Relaxed structures from a DFT study of a vacancy of C next to interstitial H in C (Fd-3m)

They can include metastable forms, forms that only their symmetry keeps from distorting, and reference structures, such as a clean host or a free molecule. Many lattices were held, and may come from another functional. Learned potentials proposed many of the starting structures, and made any amorphous part.

A supercell with the defect (215 C and 1 H atoms, charge -2, net moment 1 μB), relaxed in HSE06:
216
Lattice="0 0 10.6793 0 -10.6793 0 10.6793 0 0" pbc="T T T"
C 0.447 -10.233 0.444
C 4.029 -10.211 0.431
C 2.235 -8.453 0.444
C 9.34 -8.457 0.444
C 0.445 -6.676 0.445
C 7.541 -6.7 0.43
C 2.218 -4.887 0.449
C 5.783 -4.905 0.444
C 9.345 -4.895 0.442
C 0.444 -3.114 0.445
C 4.007 -3.115 0.445
C 7.564 -3.117 0.444
C 2.226 -1.335 0.443
C 5.787 -1.33 0.444
C 9.349 -1.34 0.447
C 7.571 -10.241 0.459
C 4.013 -6.683 0.473
H 6.066 -8.732 0.852
C 3.131 -9.332 1.332
C 10.235 -9.345 1.334
C 1.337 -7.565 1.334
C 8.444 -7.575 1.332
C 3.104 -5.774 1.329
C 6.662 -5.801 1.332
C 10.232 -5.787 1.334
C 1.331 -4 1.333
C 4.895 -4.008 1.334
C 8.452 -4.009 1.334
C 3.117 -2.223 1.334
C 6.675 -2.225 1.334
C 10.236 -2.227 1.334
C 8.464 -0.455 1.332
C 1.339 -0.443 1.334
C 4.906 -0.434 1.332
C 6.733 -9.402 1.405
C 4.828 -7.5 1.407
C 2.233 -10.228 2.219
C 5.802 -10.247 2.244
C 9.349 -10.237 2.227
C 0.446 -8.454 2.223
C 7.578 -8.471 2.244
C 4.01 -8.426 2.225
C 2.224 -6.673 2.227
C 5.756 -6.681 2.224
C 9.338 -6.679 2.22
C 0.443 -4.895 2.224
C 4.004 -4.894 2.226
C 7.558 -4.904 2.219
C 2.225 -3.113 2.224
C 5.785 -3.116 2.223
C 9.344 -3.118 2.224
C 0.448 -1.335 2.224
C 4.01 -1.329 2.22
C 7.567 -1.34 2.227
C 1.337 -9.343 3.114
C 4.899 -9.339 3.111
C 8.468 -9.344 3.13
C 3.101 -7.57 3.13
C 6.669 -7.569 3.111
C 10.234 -7.566 3.113
C 1.333 -5.785 3.114
C 4.9 -5.772 3.13
C 8.45 -5.788 3.111
C 3.115 -4.003 3.114
C 6.673 -4.007 3.114
C 10.233 -4.006 3.114
C 1.337 -2.224 3.114
C 4.896 -2.224 3.113
C 8.456 -2.228 3.115
C 6.674 -0.459 3.129
C 3.119 -0.441 3.111
C 10.238 -0.446 3.115
C 0.448 -10.235 4.004
C 4.008 -10.23 4.002
C 7.569 -10.239 4.011
C 2.216 -8.45 4.014
C 5.785 -8.455 4.003
C 9.352 -8.457 4.011
C 0.443 -6.674 4.004
C 4.003 -6.673 4.008
C 7.56 -6.678 4.002
C 2.225 -4.895 4.004
C 5.78 -4.886 4.013
C 9.342 -4.897 4.002
C 0.446 -3.115 4.004
C 4.005 -3.113 4.004
C 7.565 -3.118 4.003
C 2.227 -1.333 4.003
C 5.787 -1.342 4.011
C 9.346 -1.337 4.004
C 3.114 -9.343 4.895
C 6.676 -9.345 4.895
C 10.239 -9.344 4.897
C 1.33 -7.565 4.899
C 4.894 -7.564 4.894
C 8.455 -7.565 4.894
C 3.114 -5.784 4.896
C 6.673 -5.783 4.894
C 10.233 -5.785 4.893
C 1.335 -4.005 4.894
C 4.896 -4 4.899
C 8.454 -4.007 4.893
C 3.116 -2.224 4.893
C 6.675 -2.229 4.897
C 10.235 -2.226 4.894
C 1.337 -0.445 4.893
C 4.895 -0.445 4.894
C 8.457 -0.448 4.897
C 2.225 -10.234 5.784
C 5.786 -10.235 5.784
C 9.347 -10.236 5.785
C 0.445 -8.454 5.785
C 4.005 -8.454 5.784
C 7.565 -8.455 5.784
C 2.224 -6.674 5.785
C 5.784 -6.675 5.784
C 9.345 -6.675 5.784
C 0.445 -4.895 5.784
C 4.004 -4.893 5.785
C 7.565 -4.895 5.784
C 2.226 -3.115 5.784
C 5.784 -3.114 5.785
C 9.345 -3.116 5.784
C 0.446 -1.335 5.784
C 4.005 -1.335 5.784
C 7.566 -1.337 5.785
C 1.333 -9.343 6.672
C 4.895 -9.344 6.673
C 8.457 -9.345 6.672
C 3.114 -7.564 6.673
C 6.675 -7.565 6.673
C 10.238 -7.566 6.671
C 1.335 -5.785 6.676
C 4.894 -5.783 6.673
C 8.454 -5.785 6.673
C 3.115 -4.005 6.676
C 6.674 -4.002 6.672
C 10.234 -4.006 6.675
C 1.336 -2.225 6.675
C 4.896 -2.228 6.672
C 8.455 -2.226 6.675
C 3.115 -0.445 6.673
C 6.676 -0.448 6.672
C 10.235 -0.445 6.675
C 0.446 -10.235 7.565
C 4.005 -10.235 7.561
C 7.564 -10.233 7.563
C 2.22 -8.456 7.558
C 5.785 -8.455 7.563
C 9.352 -8.454 7.557
C 0.446 -6.675 7.565
C 4.007 -6.676 7.564
C 7.566 -6.675 7.56
C 2.226 -4.896 7.566
C 5.786 -4.889 7.558
C 9.344 -4.896 7.565
C 0.446 -3.115 7.565
C 4.005 -3.116 7.565
C 7.565 -3.115 7.565
C 2.226 -1.335 7.565
C 5.784 -1.342 7.557
C 9.345 -1.335 7.566
C 3.107 -9.338 8.442
C 8.466 -7.572 8.439
C 6.669 -5.777 8.442
C 4.902 -0.456 8.44
C 6.676 -9.345 8.45
C 10.235 -9.344 8.454
C 1.337 -7.565 8.455
C 4.896 -7.565 8.452
C 3.117 -5.787 8.457
C 10.235 -5.786 8.455
C 1.336 -4.006 8.455
C 4.895 -4.006 8.455
C 8.454 -4.006 8.455
C 3.116 -2.225 8.455
C 6.675 -2.225 8.454
C 10.235 -2.225 8.455
C 1.336 -0.444 8.455
C 8.453 -0.444 8.455
C 2.228 -10.232 9.343
C 5.775 -10.229 9.336
C 9.341 -10.231 9.347
C 0.446 -8.455 9.345
C 4.013 -8.463 9.34
C 7.561 -8.444 9.335
C 2.232 -6.679 9.349
C 5.795 -6.683 9.34
C 9.344 -6.677 9.342
C 0.446 -4.896 9.345
C 4.009 -4.902 9.35
C 7.563 -4.897 9.343
C 2.226 -3.115 9.345
C 5.785 -3.116 9.345
C 9.344 -3.115 9.344
C 0.446 -1.334 9.344
C 4.008 -1.334 9.343
C 7.562 -1.331 9.347
C 4.848 -9.394 10.139
C 6.724 -7.52 10.139
C 1.339 -9.343 10.235
C 8.446 -9.342 10.237
C 3.129 -7.567 10.24
C 10.233 -7.566 10.235
C 1.336 -5.785 10.235
C 4.898 -5.799 10.24
C 8.455 -5.786 10.237
C 3.115 -4.006 10.235
C 6.673 -4.009 10.235
C 10.235 -4.005 10.235
C 1.335 -2.225 10.235
C 4.896 -2.224 10.235
C 8.454 -2.225 10.234
C 3.116 -0.445 10.237
C 6.672 -0.436 10.237
C 10.235 -0.445 10.234
